Relaxed structures from a DFT study of these cases:
- W on In's site with added H near the interface of amorphous HfO2 on amorphous In3GaZn2O8
- W on In's site near the interface of amorphous HfO2 on amorphous In3GaZn2O8

They can include metastable forms and reference structures, such as a clean host or a free molecule. Learned potentials proposed many of the starting structures, and made any amorphous part.

A periodic cell (Ga10HHf40In29O160WZn20, charge +3, net moment 1 μB), relaxed in r2SCAN:
261
Lattice="11 0 0 0 11 0 0 0 26.6804" pbc="T T T"
O 4.349 5.76 0.349
In 1.721 9.264 0.267
O 5.066 0.043 0.525
O 3.465 8.273 0.74
Ga 0.832 4.108 0.758
O 10.508 5.42 0.929
In 9.627 1.857 0.953
Zn 5.03 1.913 1.059
O 0.403 7.809 1.154
O 6.993 5.326 1.428
Zn 6.896 7.405 1.423
O 7.399 9.663 1.484
O 8.845 7.361 1.599
In 9.585 9.415 1.789
In 1.867 0.98 1.928
O 0.566 2.637 1.928
In 4.856 9.517 1.941
O 0.664 10.251 1.89
O 1.934 5.076 2
In 3.643 6.529 2.126
Zn 7.185 0.464 2.17
In 8.87 5.283 2.328
O 3.537 2.198 2.381
Zn 5.884 4.142 2.411
Ga 0.718 6.469 2.425
O 9.201 0.433 2.473
O 6.374 2.293 2.499
O 9.119 3.224 2.772
O 5.382 7.629 2.778
O 3.108 10.44 2.896
Zn 2.994 3.818 3.281
O 2.097 7.354 3.331
O 4.584 5.024 3.479
O 5.761 10.739 3.518
In 1.504 9.278 3.638
O 10.496 5.914 3.687
Zn 4.229 0.903 3.751
Zn 7.714 2.419 3.912
O 10.231 9.099 3.896
In 10.956 3.421 3.972
O 7.888 5.644 4.244
O 0.614 1.316 4.274
In 9.913 0.132 4.493
In 5.771 6.568 4.643
In 9.225 7.389 4.668
O 1.823 3.932 4.791
O 7.981 0.699 4.921
O 7.265 8.08 4.973
In 6.617 9.957 5.251
O 3.425 1.429 5.393
O 7.04 3.095 5.638
O 3.824 6.903 5.638
O 9.779 3.666 5.678
O 1.824 9.392 5.695
Ga 8.095 4.636 5.817
In 1.475 1.203 6.188
In 2.572 5.275 6.167
O 6.285 5.461 6.345
O 4.706 9.754 6.345
Ga 3.303 8.485 6.38
O 10.622 0.033 6.536
O 9.94 7.896 6.578
Zn 5.431 3.605 6.706
Ga 4.187 0.513 6.761
In 7.621 1.438 6.897
Zn 0.325 9.187 6.94
O 7.449 10.362 7.144
O 5.538 1.605 7.34
O 3.777 4.182 7.441
O 8.755 5.297 7.497
O 0.983 5.484 7.471
In 10.544 3.936 7.685
O 2.714 0.335 7.86
O 0.809 2.223 7.95
Ga 9.261 6.994 7.968
O 9.012 2.31 8.123
Zn 6.629 5.923 8.136
O 2.762 8.094 8.107
H 4.882 9.868 8.113
In 10.308 0.592 8.552
O 7.598 7.465 8.814
O 6.307 4.133 8.883
Zn 1.538 6.699 8.875
O 0.473 9.685 8.898
In 7.122 9.591 8.99
O 4.989 10.14 9.054
Zn 5.388 1.214 9.287
Zn 2.15 1.841 9.329
O 10.524 7.032 9.371
In 2.597 9.728 9.419
In 4.29 4.378 9.463
O 7.204 1.141 9.738
O 9.03 10.057 9.675
In 7.971 3.302 9.791
O 10.003 4.21 9.824
O 4.008 2.346 9.877
O 5.089 6.515 10.01
O 2.746 5.65 10.189
Ga 10.339 8.823 10.194
O 10.393 1.122 10.543
O 1.921 7.964 10.741
O 2.399 0.3 10.752
Ga 9.775 5.857 10.806
O 1.632 2.842 11.12
In 7.005 7.074 11.055
O 6.768 9.163 11.072
O 7.968 5.246 11.202
W 3.735 7.14 11.195
In 8.459 0.529 11.277
O 9.136 7.64 11.319
O 4.002 8.972 11.419
In 10.579 2.95 11.61
Zn 0.789 0.318 11.807
O 8.465 2.651 11.796
In 3.618 1.836 11.921
O 10.879 9.539 11.929
Ga 5.424 10.039 11.914
In 2.012 4.653 12.027
O 4.048 4.008 12.089
O 10.9 5.217 12.161
O 5.515 0.847 12.264
O 5.322 6.819 12.543
O 2.747 6.532 12.822
In 1.305 8.23 12.782
Zn 7.996 4.181 12.935
O 10.86 1.409 13.148
In 9.145 8.747 13.119
O 8.111 10.621 13.084
Ga 4.899 5.096 13.285
O 2.663 0.951 13.56
O 6.345 4.148 13.831
O 5.293 9.813 13.788
O 1.249 3.884 13.918
O 10.707 7.447 13.85
O 7.739 7.548 13.995
Zn 5.918 7.959 14.137
Hf 6.405 0.472 14.368
O 9.219 4.475 14.399
Hf 10.957 5.507 14.373
Zn 3.381 10.357 14.406
O 2.407 8.646 14.5
Zn 9.839 0.656 14.735
Hf 1.219 1.986 14.695
O 4.276 5.346 15.018
O 5.19 1.933 15.137
O 8.121 0.475 15.441
O 0.539 10.859 15.367
Hf 3.179 7.056 15.519
Zn 8.273 6.712 15.62
O 10.487 2.381 15.669
O 1.481 5.951 15.747
Hf 5.794 3.93 15.827
O 4.955 7.994 15.774
O 2.463 2.324 16.246
O 9.989 5.924 16.214
O 5.88 10.786 16.227
O 3.126 10.658 16.321
O 7.464 2.826 16.386
Hf 9.275 3.815 16.448
O 6.884 5.507 16.414
Hf 1.341 9.755 16.812
Hf 4.323 1.189 16.912
O 7.687 7.995 17.051
O 2.489 7.868 17.28
Hf 5.862 8.975 17.304
Hf 7.81 0.953 17.387
O 4.589 3.436 17.364
O 10.811 8.283 17.4
O 0.169 4.134 17.562
Hf 0.62 6.374 17.631
O 9.52 10.727 17.691
Hf 2.062 3.333 17.921
O 9.255 2.143 18.234
O 8.659 4.699 18.183
O 5.952 1.316 18.338
Hf 7.103 6.044 18.39
Hf 9.074 8.843 18.382
O 5.348 7.441 18.503
O 1.295 10.719 18.529
O 4.521 9.972 18.565
O 7.261 10.081 18.571
O 3.366 1.879 18.704
O 2.186 5.228 18.681
O 0.904 2.193 19.142
Hf 10.49 0.622 19.284
O 5.997 4.826 19.342
Hf 10.078 3.742 19.448
Hf 5.24 3.028 19.485
O 10.704 5.926 19.485
O 8.366 7.234 19.513
Hf 3.669 8.222 19.502
O 1.559 7.796 19.803
O 10.038 9.536 20.027
Hf 5.921 10.779 20.099
Hf 2.507 0.738 20.174
O 6.837 2.445 20.517
Hf 1.558 5.839 20.645
O 9.817 2.014 20.71
O 8.7 4.557 20.701
O 3.666 6.581 20.662
O 4.523 1.095 20.773
O 2.735 9.787 20.807
O 0.629 0.246 21.045
O 0.481 4.059 21.048
O 5.089 9.09 20.953
O 4.293 3.73 21.16
Hf 9.314 6.384 21.173
Hf 0.72 9.123 21.243
O 7.355 10.703 21.427
O 2.293 1.995 21.765
O 0.124 7.022 21.882
Hf 7.522 3.506 22.001
Hf 0.298 2.205 22.123
O 8.044 7.641 22.109
Hf 4.418 5.531 22.256
O 6.431 5.221 22.397
O 2.273 5.678 22.538
Hf 4.161 2.204 22.694
Hf 3.907 9.184 22.665
Hf 8.221 9.551 22.697
O 10.234 9.426 22.824
O 1.973 8.6 22.866
O 4.193 0.088 23.147
O 8.88 5.386 23.076
O 6.21 2.397 23.262
O 8.931 2.637 23.283
O 4.806 7.402 23.295
O 4.042 4.092 23.648
O 0.597 0.718 23.739
O 0.456 3.307 23.838
Hf 7.275 6.604 23.817
Hf 1.359 6.886 23.846
O 7.281 8.663 24.286
O 8.624 10.942 24.28
O 3.226 1.889 24.597
Hf 9.729 4.245 24.569
Hf 7.533 1.727 24.689
Hf 10.518 10.282 24.716
O 6.141 0.214 24.93
O 10.943 5.936 24.927
O 3.758 9.232 24.882
O 5.767 5.824 25.009
O 2.808 6.319 25.068
Hf 4.133 0.161 25.283
Hf 1.176 1.934 25.28
O 0.584 8.524 25.26
O 8.055 3.525 25.503
O 8.426 6.263 25.498
Hf 3.854 4.335 25.62
Hf 4.492 7.396 25.606
Hf 7.281 9.906 26.078
O 10.846 0.605 26.22
O 10.603 3.156 26.211
O 9.29 9.172 26.233
O 5.31 3.178 26.349
O 2.175 3.525 26.321
Zn 6.768 4.706 26.302
Hf 10.04 7.14 26.37
O 2.378 0.324 26.509
O 6.031 8.318 26.574
O 7.915 0.983 26.669

A periodic cell (Ga10HHf40In29O160WZn20, charge +2), relaxed in r2SCAN:
261
Lattice="11 0 0 0 11 0 0 0 26.6804" pbc="T T T"
In 1.731 9.251 0.241
O 4.357 5.754 0.333
O 5.077 0.037 0.501
O 3.476 8.265 0.722
Ga 0.835 4.097 0.754
O 10.512 5.41 0.927
In 9.635 1.837 0.965
Zn 5.075 1.899 1.076
O 0.416 7.8 1.143
O 7.011 5.303 1.428
Zn 6.899 7.376 1.41
O 7.396 9.671 1.479
O 8.847 7.351 1.57
In 9.579 9.41 1.783
O 0.661 10.262 1.84
In 1.907 0.977 1.878
O 0.59 2.616 1.923
In 4.881 9.511 1.923
O 1.948 5.078 1.975
In 3.656 6.526 2.114
Zn 7.199 0.441 2.243
In 8.887 5.27 2.343
O 3.572 2.18 2.399
Ga 0.731 6.462 2.422
O 9.205 0.421 2.501
O 6.424 2.285 2.509
Zn 5.922 4.128 2.451
O 9.143 3.205 2.781
O 5.395 7.622 2.769
O 3.121 10.434 2.839
Zn 3.014 3.816 3.26
O 2.109 7.362 3.319
O 4.6 5.027 3.469
O 5.76 10.719 3.532
In 1.49 9.29 3.572
O 10.501 5.931 3.68
Zn 4.201 0.858 3.799
O 10.231 9.077 3.862
Zn 7.75 2.404 3.957
In 10.981 3.357 3.996
O 7.885 5.624 4.244
O 0.608 1.28 4.31
In 9.911 0.082 4.543
In 5.776 6.568 4.65
O 1.838 3.973 4.746
In 9.249 7.375 4.688
O 7.983 0.671 4.974
O 7.289 8.071 4.962
In 6.61 9.932 5.282
O 3.464 1.341 5.472
O 3.814 6.908 5.631
O 1.846 9.553 5.592
O 7.034 3.074 5.671
O 9.771 3.665 5.66
Ga 8.085 4.628 5.833
In 1.509 0.988 6.2
In 2.563 5.273 6.172
O 6.285 5.463 6.349
Ga 3.264 8.52 6.283
O 4.716 9.688 6.331
O 9.982 7.878 6.584
O 10.621 10.906 6.561
Zn 5.432 3.588 6.748
Ga 4.248 0.412 6.853
In 7.583 1.413 6.962
Zn 0.463 9.075 7.035
O 7.351 10.343 7.21
O 5.52 1.593 7.416
O 3.794 4.232 7.456
O 8.752 5.291 7.501
O 0.978 5.414 7.481
In 10.556 3.875 7.666
O 2.315 8.174 7.849
O 2.754 0.248 7.915
O 0.821 2.132 7.917
Ga 9.221 7.008 7.961
O 9.034 2.303 8.097
Zn 6.618 5.921 8.154
In 10.276 0.551 8.544
O 7.567 7.47 8.821
O 6.297 4.127 8.874
Zn 1.466 6.671 8.879
In 6.948 9.561 9.046
O 0.436 9.735 8.993
Zn 2.131 1.798 9.331
Zn 5.376 1.243 9.389
O 10.488 7.038 9.359
In 2.611 9.693 9.417
In 4.284 4.374 9.484
H 3.784 7.957 9.606
O 7.229 1.264 9.733
O 8.928 10.04 9.669
O 4.968 10.317 9.678
In 7.986 3.326 9.787
O 10.02 4.201 9.81
O 3.952 2.376 9.884
O 5.188 6.438 10.106
O 2.743 5.691 10.162
Ga 10.281 8.842 10.21
O 10.371 1.116 10.53
O 1.86 7.97 10.743
O 2.396 0.269 10.792
Ga 9.791 5.851 10.79
O 1.615 2.852 11.112
W 3.766 7.182 11.132
O 7.993 5.229 11.199
In 7.048 7.057 11.158
O 6.779 9.112 11.196
In 8.436 0.536 11.252
O 9.161 7.625 11.341
In 10.572 2.942 11.599
Ga 5.316 10.161 11.617
Zn 0.759 0.3 11.783
O 8.476 2.656 11.814
O 3.944 8.862 11.769
In 3.584 1.848 11.932
In 1.993 4.665 12.015
O 10.847 9.545 11.957
O 4.021 4.012 12.088
O 10.892 5.217 12.161
O 5.519 0.917 12.252
O 5.301 6.765 12.553
O 2.708 6.539 12.741
In 1.308 8.237 12.78
Zn 7.985 4.164 12.938
O 10.872 1.415 13.133
In 9.136 8.769 13.125
O 8.169 10.681 13.098
Ga 4.876 5.079 13.294
O 2.663 0.964 13.586
O 5.279 9.887 13.698
O 6.33 4.134 13.831
O 1.24 3.895 13.924
O 10.703 7.455 13.858
O 7.702 7.56 13.947
Zn 5.874 8.059 14.013
Hf 6.383 0.478 14.297
O 9.189 4.518 14.402
Hf 10.95 5.52 14.371
Zn 3.413 10.338 14.363
O 2.371 8.643 14.54
Zn 9.795 0.668 14.667
Hf 1.201 1.988 14.685
O 4.252 5.338 15.027
O 5.179 1.94 15.134
O 8.095 0.476 15.431
O 0.502 10.876 15.362
Hf 3.192 7.067 15.543
O 10.451 2.393 15.64
Zn 8.237 6.7 15.565
O 1.475 5.974 15.749
O 4.972 8.014 15.711
Hf 5.778 3.919 15.821
O 2.446 2.319 16.243
O 9.974 5.932 16.218
O 5.864 10.784 16.2
O 3.117 10.657 16.29
O 7.452 2.831 16.391
Hf 9.26 3.823 16.435
O 6.881 5.497 16.401
Hf 1.337 9.764 16.765
Hf 4.317 1.175 16.887
O 7.69 7.989 17.022
O 2.534 7.869 17.312
Hf 5.864 8.975 17.258
Hf 7.8 0.947 17.359
O 4.57 3.44 17.364
O 10.822 8.28 17.383
O 0.164 4.13 17.551
Hf 0.605 6.365 17.621
O 9.513 10.718 17.674
Hf 2.065 3.326 17.912
O 9.255 2.131 18.223
O 8.651 4.69 18.184
O 5.946 1.309 18.323
Hf 7.095 6.043 18.369
Hf 9.074 8.835 18.353
O 5.34 7.433 18.46
O 4.519 9.962 18.539
O 7.255 10.069 18.546
O 1.291 10.716 18.499
O 3.363 1.869 18.692
O 2.178 5.225 18.674
O 0.902 2.186 19.131
Hf 10.488 0.612 19.26
O 5.992 4.824 19.328
Hf 10.072 3.728 19.433
Hf 3.65 8.208 19.447
Hf 5.238 3.02 19.467
O 10.695 5.915 19.48
O 8.361 7.229 19.494
O 1.541 7.783 19.791
O 10.036 9.524 20.006
Hf 5.916 10.76 20.071
Hf 2.505 0.725 20.152
O 6.837 2.448 20.505
Hf 1.552 5.831 20.632
O 3.66 6.582 20.641
O 9.816 2.001 20.699
O 8.705 4.546 20.699
O 4.525 1.085 20.755
O 2.732 9.771 20.778
O 5.088 9.079 20.927
O 0.628 0.235 21.026
O 0.482 4.048 21.036
O 4.288 3.723 21.143
Hf 9.31 6.378 21.154
Hf 0.715 9.114 21.224
O 7.35 10.691 21.406
O 2.293 1.982 21.748
O 0.118 7.011 21.876
Hf 7.52 3.5 21.991
Hf 0.299 2.197 22.103
O 8.042 7.634 22.096
Hf 4.416 5.527 22.232
O 6.43 5.217 22.384
O 2.275 5.672 22.525
Hf 3.91 9.172 22.633
Hf 4.162 2.197 22.674
Hf 8.217 9.545 22.682
O 1.974 8.592 22.848
O 10.231 9.419 22.808
O 4.195 0.076 23.126
O 8.882 5.382 23.067
O 6.209 2.389 23.249
O 8.931 2.631 23.273
O 4.807 7.393 23.277
O 4.048 4.09 23.634
O 0.598 0.71 23.721
O 0.452 3.3 23.825
Hf 7.28 6.598 23.807
Hf 1.36 6.88 23.833
O 7.282 8.658 24.277
O 8.627 10.937 24.261
O 3.227 1.884 24.574
Hf 9.728 4.244 24.563
Hf 7.541 1.723 24.677
Hf 10.518 10.277 24.701
O 6.149 0.208 24.91
O 10.951 5.927 24.923
O 3.766 9.227 24.865
O 5.777 5.818 25.001
O 2.813 6.317 25.055
O 0.585 8.519 25.243
Hf 4.141 0.156 25.261
Hf 1.173 1.931 25.26
O 8.047 3.527 25.485
O 8.435 6.257 25.484
Hf 3.859 4.325 25.609
Hf 4.498 7.391 25.591
Hf 7.283 9.911 26.075
O 10.848 0.604 26.199
O 10.601 3.148 26.209
O 9.292 9.171 26.224
O 5.305 3.163 26.346
O 2.178 3.514 26.31
Zn 6.76 4.691 26.305
Hf 10.041 7.132 26.369
O 2.385 0.317 26.478
O 7.935 0.977 26.647
O 6.039 8.311 26.57

A periodic cell (Ga10HHf40In29O160WZn20, charge +2, net moment 2 μB), relaxed in r2SCAN:
261
Lattice="11 0 0 0 11 0 0 0 26.6804" pbc="T T T"
O 4.344 5.75 0.339
In 1.722 9.259 0.268
O 5.07 0.026 0.509
O 3.469 8.265 0.727
Ga 0.826 4.104 0.752
O 10.497 5.409 0.91
In 9.619 1.852 0.951
Zn 5.038 1.898 1.057
O 0.408 7.791 1.138
O 6.989 5.315 1.421
Zn 6.893 7.396 1.416
O 7.397 9.66 1.475
O 8.843 7.354 1.57
In 9.585 9.405 1.788
In 1.855 0.974 1.95
O 0.558 2.63 1.911
In 4.851 9.511 1.942
O 0.665 10.235 1.882
O 1.93 5.069 1.992
In 3.645 6.517 2.121
Zn 7.192 0.442 2.212
In 8.868 5.282 2.322
O 3.538 2.189 2.372
Zn 5.895 4.131 2.429
Ga 0.721 6.465 2.422
O 9.204 0.422 2.466
O 6.379 2.28 2.49
O 9.115 3.218 2.754
O 5.384 7.621 2.762
O 3.108 10.432 2.893
Zn 2.996 3.807 3.285
O 2.102 7.352 3.318
O 4.581 5.018 3.473
O 5.758 10.724 3.518
In 1.504 9.273 3.65
O 10.495 5.907 3.677
Zn 4.232 0.898 3.751
Zn 7.721 2.42 3.909
O 10.232 9.086 3.886
In 10.95 3.413 3.966
O 7.882 5.64 4.23
O 0.627 1.304 4.25
In 9.918 0.122 4.495
In 5.768 6.571 4.641
In 9.228 7.383 4.683
O 1.817 3.921 4.789
O 7.982 0.696 4.912
O 7.265 8.077 4.966
In 6.62 9.953 5.265
O 3.434 1.435 5.388
O 7.032 3.095 5.624
O 3.826 6.905 5.631
O 9.771 3.663 5.672
O 1.832 9.382 5.702
Ga 8.09 4.636 5.809
In 1.478 1.234 6.182
In 2.56 5.281 6.16
O 6.284 5.456 6.338
Ga 3.311 8.481 6.392
O 4.71 9.755 6.359
O 10.636 0.045 6.532
O 9.943 7.911 6.584
Zn 5.419 3.603 6.689
Ga 4.188 0.517 6.761
In 7.623 1.446 6.892
Zn 0.333 9.199 6.947
O 7.461 10.368 7.149
O 5.538 1.611 7.341
O 3.765 4.177 7.428
O 8.756 5.311 7.486
O 0.975 5.495 7.47
In 10.539 3.944 7.685
O 2.715 0.348 7.862
O 0.81 2.237 7.954
Ga 9.267 7.004 7.974
O 9.008 2.321 8.127
Zn 6.646 5.925 8.124
O 2.769 8.094 8.12
H 4.876 9.872 8.132
In 10.306 0.601 8.549
O 7.598 7.469 8.821
O 6.304 4.152 8.887
Zn 1.539 6.704 8.877
O 0.475 9.696 8.906
In 7.122 9.596 8.994
O 4.985 10.147 9.072
Zn 5.383 1.227 9.286
Zn 2.155 1.855 9.328
In 4.283 4.399 9.444
O 10.53 7.039 9.381
In 2.597 9.74 9.421
O 7.196 1.15 9.749
O 9.029 10.063 9.682
In 7.961 3.306 9.796
O 9.997 4.221 9.831
O 4.009 2.367 9.884
O 5.075 6.54 10.024
O 2.742 5.66 10.207
Ga 10.34 8.831 10.2
O 10.393 1.129 10.545
O 2.405 0.313 10.759
Ga 9.773 5.866 10.815
O 1.922 7.978 10.758
O 1.63 2.852 11.132
In 6.998 7.079 11.05
O 6.772 9.172 11.086
O 7.965 5.254 11.218
W 3.728 7.155 11.214
In 8.457 0.533 11.279
O 9.134 7.647 11.326
O 3.998 8.983 11.462
In 10.575 2.958 11.601
Zn 0.787 0.325 11.8
O 8.464 2.655 11.807
In 3.616 1.847 11.925
O 10.874 9.55 11.94
Ga 5.427 10.053 11.918
In 2.01 4.666 12.037
O 4.036 4.009 12.123
O 10.899 5.229 12.176
O 5.516 0.859 12.285
O 5.322 6.818 12.56
In 1.302 8.249 12.8
Zn 7.996 4.188 12.939
O 2.745 6.549 12.856
In 9.139 8.756 13.122
O 8.109 10.637 13.097
O 10.866 1.418 13.151
Ga 4.9 5.1 13.298
O 2.667 0.96 13.574
O 6.348 4.152 13.846
O 5.295 9.821 13.799
O 1.25 3.897 13.937
O 10.705 7.457 13.867
O 7.74 7.558 14.011
Zn 5.917 7.965 14.132
Hf 6.409 0.478 14.366
O 9.213 4.491 14.412
Hf 10.957 5.517 14.379
Zn 3.385 10.362 14.402
O 2.385 8.662 14.541
Zn 9.836 0.661 14.719
Hf 1.218 1.997 14.691
O 4.279 5.346 15.037
O 5.195 1.939 15.149
O 8.124 0.486 15.448
O 0.534 10.867 15.375
Hf 3.182 7.054 15.521
Zn 8.279 6.709 15.62
O 10.483 2.384 15.67
Hf 5.795 3.932 15.835
O 1.482 5.958 15.76
O 4.956 7.997 15.774
O 2.463 2.324 16.249
O 9.992 5.927 16.23
O 5.889 10.789 16.234
O 3.134 10.662 16.324
O 7.465 2.831 16.399
Hf 9.278 3.817 16.449
O 6.886 5.51 16.42
Hf 1.35 9.754 16.795
Hf 4.326 1.19 16.912
O 7.689 7.994 17.054
O 2.509 7.862 17.298
Hf 5.864 8.975 17.302
Hf 7.81 0.953 17.389
O 4.585 3.439 17.373
O 10.819 8.284 17.4
O 0.173 4.131 17.567
Hf 0.625 6.376 17.639
O 9.517 10.724 17.691
Hf 2.067 3.33 17.922
O 9.26 2.138 18.237
O 8.659 4.694 18.188
O 5.952 1.315 18.342
Hf 7.106 6.043 18.391
Hf 9.078 8.84 18.378
O 5.351 7.44 18.503
O 1.298 10.713 18.521
O 4.522 9.967 18.564
O 7.262 10.078 18.574
O 3.368 1.875 18.705
O 2.19 5.224 18.687
O 0.909 2.186 19.14
Hf 10.495 0.617 19.278
O 5.996 4.828 19.343
Hf 10.08 3.735 19.448
Hf 5.241 3.028 19.486
O 10.704 5.918 19.488
O 8.372 7.231 19.512
Hf 3.66 8.215 19.485
O 1.55 7.786 19.797
O 10.037 9.533 20.025
Hf 5.921 10.772 20.097
Hf 2.509 0.73 20.168
O 6.84 2.45 20.516
Hf 1.557 5.831 20.645
O 9.822 2.005 20.709
O 8.702 4.55 20.699
O 3.663 6.584 20.66
O 4.526 1.092 20.77
O 2.736 9.776 20.796
O 5.092 9.086 20.949
O 0.633 0.237 21.041
O 0.483 4.053 21.047
O 4.287 3.728 21.154
Hf 9.314 6.377 21.173
Hf 0.72 9.116 21.239
O 7.356 10.703 21.424
O 2.293 1.988 21.759
O 0.123 7.015 21.881
Hf 7.523 3.507 22.003
Hf 0.3 2.197 22.123
O 8.045 7.635 22.104
Hf 4.415 5.529 22.252
O 6.428 5.22 22.391
O 2.272 5.674 22.536
Hf 4.16 2.199 22.691
Hf 3.91 9.177 22.657
Hf 8.224 9.546 22.69
O 10.237 9.418 22.818
O 1.975 8.595 22.857
O 4.187 0.081 23.139
O 8.874 5.377 23.068
O 6.207 2.394 23.252
O 8.933 2.631 23.276
O 4.811 7.396 23.288
O 4.04 4.088 23.64
O 0.597 0.712 23.734
O 0.457 3.302 23.832
Hf 7.271 6.603 23.815
Hf 1.358 6.885 23.845
O 7.282 8.662 24.275
O 8.626 10.939 24.265
O 3.224 1.884 24.589
Hf 9.729 4.239 24.565
Hf 7.532 1.719 24.682
Hf 10.516 10.275 24.715
O 6.138 0.208 24.915
O 10.941 5.931 24.916
O 3.762 9.225 24.872
O 5.765 5.814 25.003
O 2.808 6.315 25.059
Hf 4.13 0.154 25.279
Hf 1.174 1.924 25.281
O 0.587 8.521 25.252
O 8.046 3.524 25.487
O 8.425 6.259 25.484
Hf 3.853 4.324 25.614
Hf 4.491 7.39 25.605
Hf 7.277 9.907 26.076
O 10.844 0.596 26.213
O 10.596 3.144 26.198
O 9.287 9.169 26.22
O 5.304 3.16 26.334
O 2.167 3.526 26.307
Zn 6.758 4.691 26.301
Hf 10.036 7.135 26.364
O 2.377 0.322 26.502
O 7.918 0.978 26.647
O 6.039 8.305 26.557
